Relaxed crystal structures

LiTiO(PO4) (P-1), relaxed in r2SCAN:
{"group": "P-1", "cell": {"a": 6.901, "b": 7.157, "c": 7.879, "alpha": 90.63, "beta": 91.4, "gamma": 117.05}, "sites": [["Li", "2i", 0.1917, 0.1886, 0.0639], ["Li", "2i", 0.2884, 0.7078, 0.436], ["Ti", "2i", 0.2518, 0.9812, 0.7369], ["Ti", "2i", 0.2542, 0.4835, 0.7622], ["P", "2i", 0.2311, 0.7612, 0.0943], ["P", "2i", 0.2696, 0.2475, 0.4056], ["O", "2i", 0.0533, 0.0892, 0.3209], ["O", "2i", 0.0758, 0.6555, 0.2391], ["O", "2i", 0.1467, 0.8854, 0.98], ["O", "2i", 0.2289, 0.7404, 0.6681], ["O", "2i", 0.2452, 0.4187, 0.5095], ["O", "2i", 0.2674, 0.2595, 0.8303], ["O", "2i", 0.2593, 0.5947, 0.9885], ["O", "2i", 0.3612, 0.1328, 0.5221], ["O", "2i", 0.4201, 0.3444, 0.2565], ["O", "2i", 0.4465, 0.913, 0.1823]]}

LiTi2(PO4)3 (R-3c), relaxed in r2SCAN:
{"group": "R-3c", "cell": {"a": 8.546, "c": 20.788}, "sites": [["Li", "6b", 0, 0, 0], ["Ti", "12c", 0, 0, 0.1409], ["P", "18e", 0.2909, 0, 0.25], ["O", "36f", 0.1869, 0.9992, 0.1899], ["O", "36f", 0.1879, 0.1646, 0.0797]]}

LiTiO(PO4) (Aem2), relaxed in r2SCAN:
{"group": "Aem2", "cell": {"a": 4.281, "b": 8.911, "c": 9.16}, "sites": [["Li", "4c", 0.4726, 0.25, 0], ["Ti", "4c", 0.1035, 0.25, 0.2682], ["P", "4a", 0, 0, 0.0169], ["O", "4c", 0.2862, 0.25, 0.7774], ["O", "8d", 0.2059, 0.1016, 0.1122], ["O", "8d", 0.2104, 0.0996, 0.4212]]}

LiTiO(PO4) (Pna21), relaxed in r2SCAN:
{"group": "Pna2_1", "cell": {"a": 12.686, "b": 6.307, "c": 10.537}, "sites": [["Li", "4a", 0.2546, 0.7618, 0.31], ["Li", "4a", 0.1012, 0.9961, 0.0639], ["Ti", "4a", 0.3673, 0.5018, 0.0555], ["Ti", "4a", 0.249, 0.2621, 0.3072], ["P", "4a", 0.4989, 0.3398, 0.3111], ["P", "4a", 0.1843, 0.5022, 0.5617], ["O", "4a", 0.4941, 0.4791, 0.1919], ["O", "4a", 0.5056, 0.4738, 0.434], ["O", "4a", 0.3994, 0.2014, 0.3227], ["O", "4a", 0.5975, 0.1975, 0.3006], ["O", "4a", 0.2254, 0.9783, 0.6948], ["O", "4a", 0.2238, 0.0234, 0.4273], ["O", "4a", 0.118, 0.3069, 0.5848], ["O", "4a", 0.1156, 0.6948, 0.5408], ["O", "4a", 0.2618, 0.5291, 0.6754], ["O", "4a", 0.2607, 0.4779, 0.447]]}

LiTiO(PO4) (P21/c), relaxed in r2SCAN:
{"group": "P2_1/a", "cell": {"a": 7.043, "b": 8.098, "c": 6.832, "beta": 115.3}, "sites": [["Li", "4e", 0.3101, 0.4449, 0.3334], ["Ti", "4e", 0.5165, 0.2465, 0.7617], ["P", "4e", 0.7443, 0.4092, 0.2576], ["O", "4e", 0.7464, 0.327, 0.7491], ["O", "4e", 0.8782, 0.2856, 0.4309], ["O", "4e", 0.099, 0.1934, 0.0617], ["O", "4e", 0.3888, 0.4834, 0.6616], ["O", "4e", 0.6113, 0.02, 0.8037]]}

LiTiO(PO4) (Pnnm), relaxed in r2SCAN:
{"group": "Pnnm", "cell": {"a": 7.928, "b": 8.088, "c": 5.848}, "sites": [["Li", "4g", 0.3677, 0.1226, 0.5], ["Ti", "4e", 0, 0, 0.2297], ["P", "4g", 0.231, 0.2557, 0], ["O", "4g", 0.4101, 0.3761, 0.5], ["O", "4g", 0.4098, 0.3484, 0], ["O", "4g", 0.105, 0.391, 0], ["O", "8h", 0.2132, 0.1425, 0.2146]]}

Li4Ti5O12 (C2/c), relaxed in r2SCAN:
{"group": "C2/c", "cell": {"a": 8.354, "b": 8.317, "c": 13.239, "beta": 108.92}, "sites": [["Li", "4a", 0, 0, 0], ["Li", "4e", 0, 0.8781, 0.25], ["Li", "8f", 0.1642, 0.617, 0.0834], ["Ti", "4c", 0.25, 0.25, 0], ["Ti", "8f", 0.0717, 0.2467, 0.1562], ["Ti", "8f", 0.3225, -0.0036, 0.1626], ["O", "8f", 0.2541, 0.0176, 0.0133], ["O", "8f", 0.0208, 0.2492, 0.0108], ["O", "8f", 0.3152, 0.2403, 0.1579], ["O", "8f", 0.1011, 0.0199, 0.1686], ["O", "8f", 0.3486, 0.763, 0.1719], ["O", "8f", 0.573, 0.9849, 0.1769]]}
